Relaxed surfaces of CsC6O3NH4 (P21/c)

Miller indices refer to the conventional cell with roughly a = 8.2 Å, b = 7.6 Å, c = 12.4 Å, beta = 91.9°. A slab's termination, or an adsorbate's site, needn't be the most stable one. Unless it was free, the lattice is the bulk crystal's, which may come from another functional.

A (001) slab (24 C, 4 Cs, 16 H, 4 N and 12 O atoms), relaxed in r2SCAN:
60
Lattice="7.6754 0 0 0 8.1418 0 0 0 27.5549" pbc="T T F"
H 7.039 2.382 8.178
H 6.851 4.9 8.216
C 0.155 2.984 8.61
C 0.036 4.385 8.613
O 7.674 7.211 8.804
Cs 4.943 0.047 9.137
H 1.354 1.281 9.125
C 1.259 2.361 9.124
C 1.064 5.127 9.128
C 1.06 6.651 9.142
O 2.141 7.191 9.494
N 2.159 4.502 9.632
C 2.33 3.131 9.676
H 2.916 5.078 10.026
O 3.373 2.638 10.171
O 4.44 5.789 10.936
H 4.804 3.347 11.194
C 5.426 5.286 11.519
N 5.552 3.913 11.624
O 5.482 1.225 11.885
C 6.48 6.045 12.124
H 6.407 7.125 12.076
Cs 2.619 0.284 12.21
C 6.588 3.281 12.232
C 6.538 1.765 12.302
C 7.525 5.415 12.742
O 7.534 1.193 12.8
C 7.597 4.01 12.798
H 0.629 6.003 13.216
H 0.732 3.489 13.284
H 4.466 2.281 14.339
H 4.57 4.796 14.271
C 3.687 2.87 14.813
C 3.76 4.274 14.757
O 3.696 7.092 14.755
C 2.75 5.004 15.323
C 2.7 6.52 15.253
Cs 6.457 8.001 15.344
C 2.642 2.24 15.431
H 2.57 1.159 15.479
O 1.645 7.059 15.67
N 1.714 4.371 15.931
C 1.589 2.998 16.036
H 0.966 4.937 16.361
O 0.602 2.496 16.619
O 7.211 5.646 17.384
H 6.754 3.207 17.528
N 5.996 3.783 17.923
C 6.167 5.154 17.879
O 5.978 1.094 18.061
Cs 1.105 0.095 18.417
C 4.898 1.634 18.413
C 4.902 3.157 18.427
C 5.097 5.924 18.43
H 5.192 7.004 18.43
O 3.836 1.073 18.751
C 3.874 3.9 18.942
C 3.992 5.3 18.945
H 3.013 3.385 19.339
H 3.201 5.902 19.377

A (001) slab (24 C, 4 Cs, 16 H, 4 N and 12 O atoms), relaxed in r2SCAN:
60
Lattice="7.6754 0 0 0 8.1418 0 0 0 28.0451" pbc="T T F"
O 4.485 5.735 8.549
H 5.034 3.327 8.894
C 5.591 5.321 8.922
N 5.81 3.955 9.068
H 6.628 7.199 9.194
Cs 3.093 0.153 9.303
C 6.733 6.123 9.266
O 5.762 1.346 9.538
C 6.962 3.364 9.474
C 6.915 1.853 9.61
C 0.218 5.541 9.696
O 0.316 1.257 9.818
C 0.363 4.141 9.791
H 1.048 6.17 9.995
H 1.276 3.674 10.128
H 4.525 2.247 11.606
H 4.659 4.761 11.557
O 3.77 7.064 11.943
C 3.725 2.842 12.035
C 3.817 4.245 11.99
Cs 6.6 8.044 12.409
C 2.791 4.987 12.508
C 2.77 6.505 12.454
H 2.545 1.143 12.624
C 2.635 2.223 12.585
O 1.734 7.058 12.895
C 1.561 2.994 13.136
N 1.716 4.365 13.057
H 0.958 4.94 13.455
O 0.537 2.499 13.659
O 7.138 5.642 14.386
H 6.718 3.202 14.59
C 6.114 5.148 14.909
N 5.959 3.777 14.988
O 5.941 1.084 15.151
H 5.13 6.999 15.421
C 4.885 3.155 15.537
C 5.04 5.919 15.46
Cs 1.076 0.097 15.636
C 4.906 1.637 15.591
C 3.95 5.3 16.01
O 3.905 1.078 16.102
C 3.858 3.896 16.055
H 3.15 5.895 16.439
H 3.016 3.381 16.489
H 6.399 4.468 17.918
H 6.627 1.972 18.05
O 7.359 6.885 18.227
C 7.457 2.601 18.349
C 7.312 4.001 18.254
C 0.761 6.288 18.435
O 1.913 6.796 18.507
C 0.713 4.778 18.571
Cs 4.582 7.988 18.742
C 0.943 2.019 18.779
H 1.047 0.943 18.851
N 1.865 4.186 18.977
C 2.085 2.821 19.123
H 2.642 4.814 19.151
O 3.19 2.407 19.496

A (102) slab (72 C, 12 Cs, 48 H, 12 N and 36 O atoms), relaxed in r2SCAN:
180
Lattice="7.6754 0 0 0 20.6519 0 0 0 32.2551" pbc="T T F"
H 6.826 0.209 8.476
H 4.687 10.535 8.476
H 2.69 9.094 8.646
H 1.147 19.42 8.646
C 7.658 0.501 9.107
C 3.856 10.827 9.107
C 2.756 10.021 9.196
C 1.082 20.347 9.196
C 7.589 1.703 9.833
H 6.737 2.363 9.786
C 3.924 12.029 9.833
H 4.776 12.689 9.786
C 2.183 0.034 10.048
C 1.655 10.36 10.048
O 0.638 9.653 10.206
O 3.2 19.979 10.206
Cs 1.071 6.674 10.306
Cs 2.767 17 10.306
C 0.971 2.052 10.629
C 2.867 12.378 10.629
N 2.052 1.238 10.716
N 1.785 11.564 10.716
O 6.026 7.442 10.912
O 5.487 17.768 10.912
O 3.795 7.306 11.121
O 0.042 17.632 11.121
H 2.827 1.498 11.345
C 4.904 7.87 11.271
H 6.771 9.705 11.335
H 1.01 11.824 11.345
C 6.609 18.196 11.271
H 4.743 20.031 11.335
C 1.009 3.353 11.411
O 7.655 4.065 11.362
C 2.828 13.679 11.411
O 3.859 14.391 11.362
O 2.082 3.615 12.008
C 4.899 9.18 12.04
N 5.998 9.975 11.96
O 1.755 13.941 12.008
C 6.614 19.506 12.04
N 5.515 20.301 11.96
Cs 4.909 4.665 12.342
Cs 6.604 14.991 12.342
O 4.334 1.54 12.483
O 7.179 11.866 12.483
C 5.359 0.84 12.647
C 6.154 11.166 12.647
H 3 8.883 12.916
C 3.864 9.528 12.866
H 0.838 19.209 12.916
C 7.649 19.854 12.866
H 6.955 7.003 13.173
H 4.558 17.329 13.173
H 1.247 5.493 13.338
H 2.591 15.819 13.338
C 6.429 1.177 13.536
C 5.084 11.503 13.536
C 7.531 0.372 13.635
C 3.982 10.698 13.635
C 1.172 6.397 13.934
C 0.086 7.226 13.864
C 2.665 16.723 13.934
C 3.752 17.552 13.864
H 6.327 2.084 14.121
H 5.186 12.41 14.121
H 0.646 0.626 14.333
H 3.192 10.952 14.333
C 0.01 8.389 14.65
H 6.842 9.06 14.614
C 3.827 18.715 14.65
H 4.672 19.386 14.614
C 2.266 6.699 14.807
C 1.572 17.025 14.807
O 3.291 5.989 14.921
O 0.547 16.315 14.921
Cs 2.702 2.906 14.989
Cs 1.136 13.232 14.989
O 5.507 3.936 15.328
O 6.006 14.262 15.328
N 2.132 7.862 15.54
C 1.055 8.687 15.481
N 1.705 18.188 15.54
C 2.783 19.013 15.481
O 7.614 3.457 15.942
C 6.584 4.17 15.931
O 3.899 13.783 15.942
C 4.929 14.495 15.931
H 4.769 6.022 16.074
H 6.744 16.348 16.074
H 2.907 8.097 16.181
H 0.931 18.423 16.181
O 3.776 0.337 16.313
C 1.091 9.95 16.324
O 0.062 10.663 16.313
C 2.746 20.276 16.324
N 5.543 6.257 16.715
N 5.97 16.583 16.715
C 6.62 5.432 16.774
C 4.893 15.758 16.774
O 2.169 10.183 16.927
O 1.669 20.509 16.927
Cs 6.54 0.888 17.266
O 4.384 8.131 17.334
Cs 4.973 11.214 17.266
O 7.129 18.457 17.334
C 5.409 7.421 17.448
C 6.104 17.747 17.448
H 0.834 5.059 17.641
C 7.665 5.73 17.605
H 3.004 15.385 17.641
C 3.848 16.056 17.605
H 4.484 3.167 17.922
H 7.03 13.493 17.922
H 2.489 1.71 18.134
H 1.348 12.036 18.134
C 6.503 7.723 18.321
C 5.01 18.049 18.321
C 7.59 6.894 18.391
C 3.923 17.22 18.391
C 3.693 3.422 18.62
C 0.145 13.748 18.62
C 2.591 2.617 18.72
C 1.246 12.943 18.72
H 6.429 8.626 18.917
H 5.084 18.952 18.917
H 0.72 7.117 19.082
H 3.117 17.443 19.082
H 4.675 5.237 19.339
H 6.838 15.563 19.339
C 3.811 4.592 19.39
C 0.027 14.918 19.39
C 1.522 2.954 19.608
C 2.316 13.28 19.608
O 0.497 2.254 19.772
O 3.341 12.58 19.772
Cs 2.766 9.455 19.913
Cs 1.071 19.781 19.913
O 5.92 0.178 20.247
C 2.776 4.94 20.215
O 5.593 10.504 20.247
C 1.062 15.266 20.215
N 1.678 4.145 20.295
N 2.16 14.471 20.295
C 4.847 0.44 20.844
C 6.666 10.766 20.844
H 6.665 2.296 20.91
H 0.905 4.414 20.92
O 0.021 10.055 20.893
H 4.848 12.622 20.91
H 2.933 14.74 20.92
O 3.817 20.381 20.893
C 2.771 6.249 20.984
C 1.066 16.575 20.984
O 3.88 6.814 21.134
O 7.633 17.14 21.134
O 1.649 6.677 21.343
O 2.188 17.003 21.343
N 5.89 2.556 21.539
N 5.623 12.882 21.539
C 4.809 1.742 21.626
C 6.704 12.068 21.626
Cs 6.605 7.445 21.949
Cs 4.908 17.771 21.949
O 7.038 4.467 22.049
O 4.476 14.793 22.049
C 6.021 3.76 22.207
C 5.492 14.086 22.207
C 3.751 2.09 22.422
C 0.086 12.416 22.422
H 2.899 1.431 22.47
H 0.938 11.757 22.47
C 3.82 3.293 23.148
C 4.92 4.099 23.059
C 0.018 13.619 23.148
C 6.593 14.425 23.059
H 4.985 5.026 23.61
H 6.528 15.352 23.61
H 2.989 3.585 23.779
H 0.849 13.911 23.779

A (010) slab (48 C, 8 Cs, 32 H, 8 N and 24 O atoms), relaxed in r2SCAN:
120
Lattice="8.1418 0 0 -0.2854 12.3276 0 0 0 33.3246" pbc="T T F"
H 5.95 2.677 8.387
H 3.433 2.931 8.375
C 5.352 2.277 9.2
C 3.953 2.414 9.166
O 1.157 2.738 9.437
O 5.323 6.868 9.543
Cs 7.656 5.11 9.984
H 2.907 7.187 10.089
C 5.978 1.646 10.243
C 3.218 1.863 10.181
C 1.7 1.959 10.245
H 7.058 1.569 10.3
C 4.909 7.36 10.601
N 3.546 7.479 10.822
O 0.917 7.574 10.851
O 1.146 1.253 11.127
N 3.843 1.205 11.191
C 5.214 1.076 11.31
H 6.792 7.805 11.574
C 5.714 7.85 11.688
Cs 7.866 10.92 11.744
H 4.569 4.036 11.831
H 3.268 0.778 11.933
C 2.959 7.949 11.948
C 1.445 7.965 11.922
H 2.057 4.161 11.959
O 5.711 0.483 12.297
C 4.064 4.406 12.71
O 6.891 4.377 12.745
C 2.662 4.486 12.799
C 5.133 8.343 12.825
O 0.862 8.396 12.943
C 3.733 8.388 12.983
O 2.239 12.167 13.413
H 5.764 8.724 13.62
C 6.325 4.676 13.82
C 4.811 4.794 13.789
H 4.682 11.911 13.799
Cs 0.084 1.779 13.934
C 2.052 4.957 13.93
H 3.259 8.763 13.878
H 0.973 5.016 14.011
C 2.735 11.583 14.403
O 6.802 11.281 14.527
N 4.107 11.49 14.545
O 6.871 4.851 14.94
N 4.197 5.259 14.907
C 2.828 5.389 15.053
H 0.888 11.017 15.361
C 1.968 10.966 15.443
Cs -0.124 7.746 15.61
C 6.25 10.844 15.567
C 4.732 10.881 15.586
H 4.776 5.573 15.7
H 3.348 2.517 15.932
H 5.86 2.474 16.068
O 2.345 5.852 16.111
C 2.59 10.339 16.488
C 3.993 10.294 16.577
O 6.81 10.348 16.572
C 3.863 2.034 16.748
O 1.046 1.98 16.753
C 5.267 1.988 16.837
O 5.512 6.476 17.214
H 1.997 9.854 17.257
H 4.509 9.81 17.392
H 3.08 6.755 17.625
C 3.125 1.447 17.739
Cs 7.981 4.582 17.715
C 1.606 1.483 17.758
C 5.889 1.361 17.882
H 6.969 1.311 17.963
C 5.028 6.939 18.272
N 3.66 7.068 18.417
O 0.985 7.477 18.385
N 3.749 0.838 18.78
O 1.055 1.046 18.797
C 5.121 0.745 18.922
H 6.884 7.312 19.313
H 4.597 3.565 19.447
C 5.804 7.37 19.395
Cs 7.772 10.549 19.391
H 3.175 0.416 19.525
C 3.045 7.533 19.536
C 1.532 7.652 19.505
H 2.092 3.603 19.704
O 5.617 0.16 19.911
C 4.124 3.939 20.341
O 6.994 3.932 20.382
C 2.723 3.985 20.5
C 5.194 7.842 20.526
C 3.793 7.922 20.615
O 0.965 7.951 20.58
O 2.146 11.844 21.028
C 4.898 4.379 21.377
C 6.412 4.363 21.403
H 5.8 8.167 21.366
H 4.589 11.549 21.392
H 3.287 8.292 21.494
Cs -0.009 1.408 21.581
C 2.142 4.478 21.637
H 1.064 4.523 21.75
C 2.642 11.251 22.015
N 4.013 11.122 22.134
O 6.71 11.075 22.197
N 4.311 4.848 22.502
O 6.94 4.753 22.474
C 2.947 4.968 22.724
H 0.798 10.758 23.025
C 6.156 10.368 23.079
C 4.639 10.465 23.144
C 1.879 10.682 23.082
H 4.949 5.14 23.235
Cs 0.201 7.218 23.34
O 2.534 5.46 23.782
O 6.699 9.59 23.888
C 2.504 10.051 24.125
C 3.903 9.913 24.159
H 4.424 9.397 24.95
H 1.907 9.651 24.937

A (110) slab (72 C, 12 Cs, 48 H, 12 N and 36 O atoms), relaxed in r2SCAN:
180
Lattice="11.1893 0 0 -0.2076 12.3292 0 0 0 36.671" pbc="T T F"
H 6.751 3.254 8.554
H 4.724 4.5 9.216
O 6.503 0.646 9.425
C 6.762 3.889 9.43
H 4.16 11.405 9.659
C 5.634 4.57 9.794
H 8.842 3.459 9.938
C 7.933 3.974 10.209
C 6.05 12.185 10.334
C 4.883 11.345 10.461
Cs 1.658 5.422 10.658
C 5.593 5.358 10.988
H 8.031 0.211 11.341
O 2.91 2.912 11.316
C 7.903 4.701 11.367
O 4.599 6.003 11.383
N 6.959 12.013 11.38
C 4.719 10.504 11.525
H 3.855 9.847 11.572
N 6.762 5.345 11.732
H 5.389 2.879 11.902
O 10.212 4.485 11.851
O 2.187 8.027 12.025
Cs 0.556 10.928 12.15
C 2.818 2.003 12.162
C 9.083 4.759 12.32
O 1.84 1.238 12.37
C 6.803 11.204 12.457
H 6.724 5.835 12.637
C 5.678 10.438 12.564
C 5.24 2.355 12.833
H 4.23 7.08 12.871
C 4.007 1.823 13.094
O 8.995 11.797 13.074
C 1.843 8.095 13.229
H 5.563 9.787 13.416
C 7.953 11.185 13.442
O 8.814 5.038 13.519
H 7.238 2.611 13.591
H 2.223 4.286 13.594
O 0.7 8.361 13.674
C 6.258 2.187 13.787
N 4.127 7.403 13.847
Cs 10.55 2.048 13.854
N 3.798 1.138 14.248
O 6.283 6.732 14.219
H 0.026 5.223 14.302
C 2.936 7.903 14.263
H 2.869 0.726 14.419
O 7.789 10.556 14.511
C 2.043 4.556 14.631
C 5.222 7.223 14.67
Cs 9.203 7.862 14.715
C 6.028 1.527 14.965
C 0.833 5.072 15.01
O 1.106 12.189 14.989
C 4.742 0.965 15.241
H 4.032 3.945 15.295
H 9.967 11.069 15.504
C 3.072 4.355 15.569
C 2.765 8.279 15.569
H 6.795 1.418 15.723
H 1.807 8.669 15.876
C 5.049 7.646 16.025
C 0.819 11.542 16.022
O 4.446 0.351 16.294
Cs 7.573 4.736 16.259
C 10.733 10.942 16.262
C 0.582 5.426 16.376
C 3.853 8.158 16.449
O 9.194 2.203 16.455
H 5.897 7.556 16.694
O 10.697 5.912 16.793
C 2.835 4.672 16.878
H 2.694 11.774 16.854
N 1.761 11.359 17.015
N 1.631 5.184 17.247
Cs 6.472 10.732 17.319
H 0.283 2.626 17.379
C 10.505 10.227 17.407
C 8.946 1.619 17.536
O 8.175 7.57 17.517
H 3.748 8.5 17.472
O 5.004 4.068 17.602
H 9.549 9.74 17.564
O 7.844 1.157 17.914
C 3.864 4.428 17.97
H 1.478 5.438 18.235
C 1.539 10.665 18.16
C 0.132 2.067 18.289
H 10.163 6.714 18.436
C 0.32 10.085 18.382
C 10.102 1.487 18.511
C 7.777 7.724 18.701
O 3.797 10.994 18.757
H 2.092 2.412 19.107
O 6.637 8.084 19.069
C 2.695 10.533 19.135
H 7.893 3.652 19.199
O 3.466 4.582 19.154
C 1.136 1.925 19.264
H 0.168 9.526 19.292
Cs 5.169 1.42 19.352
N 10.01 6.968 19.424
N 9.88 0.793 19.656
H 8.947 0.378 19.817
C 8.806 7.48 19.793
O 0.944 6.24 19.878
H 5.744 4.595 19.977
C 7.788 3.994 20.223
O 2.447 9.948 20.216
C 11.059 6.725 20.295
C 0.908 1.21 20.409
Cs 4.068 7.416 20.412
O 7.195 11.801 20.377
C 10.822 0.61 20.649
C 6.592 4.506 20.646
H 9.834 3.483 20.795
H 4.846 10.734 20.948
C 8.876 3.873 21.102
C 8.569 7.797 21.102
H 1.674 1.083 21.167
H 7.609 8.207 21.376
C 6.899 11.186 21.43
C 10.808 7.08 21.661
C 5.613 10.625 21.706
O 10.327 12.292 21.683
Cs 2.438 4.29 21.956
C 6.419 4.929 22.001
C 9.598 7.596 22.04
O 3.852 1.596 22.16
H 8.773 11.426 22.252
C 8.705 4.249 22.408
H 0.425 6.929 22.369
N 7.843 11.013 22.423
O 5.358 5.42 22.452
N 7.514 4.749 22.824
Cs 1.091 10.104 22.817
C 5.383 9.965 22.884
O 10.941 3.79 22.997
H 9.418 7.865 23.077
H 4.403 9.541 23.08
C 3.688 0.966 23.229
O 2.827 7.114 23.152
H 6.078 2.365 23.255
C 9.798 4.056 23.442
O 2.646 0.355 23.597
C 7.634 10.329 23.577
H 7.411 5.072 23.8
C 6.401 9.797 23.838
H 4.917 6.317 24.034
C 5.963 1.714 24.107
C 4.838 0.948 24.214
O 9.801 10.914 24.301
C 2.558 7.393 24.351
Cs 11.085 1.224 24.521
C 8.823 10.149 24.509
O 9.454 4.124 24.646
O 1.429 7.667 24.82
H 6.252 9.273 24.769
N 4.88 6.807 24.939
C 6.922 1.648 25.146
H 7.786 2.305 25.099
N 4.682 0.139 25.291
O 7.042 6.149 25.288
C 3.738 7.451 25.304
H 3.61 11.941 25.33
O 8.731 9.24 25.355
C 6.049 6.794 25.683
Cs 9.983 6.73 26.013
C 6.758 0.807 26.21
C 5.384 12.296 26.337
C 3.708 8.178 26.462
H 2.799 8.692 26.733
C 6.007 7.582 26.877
H 7.481 0.747 27.012
C 4.88 8.263 27.241
O 5.138 11.506 27.247
H 6.917 7.652 27.455
H 4.89 8.898 28.117
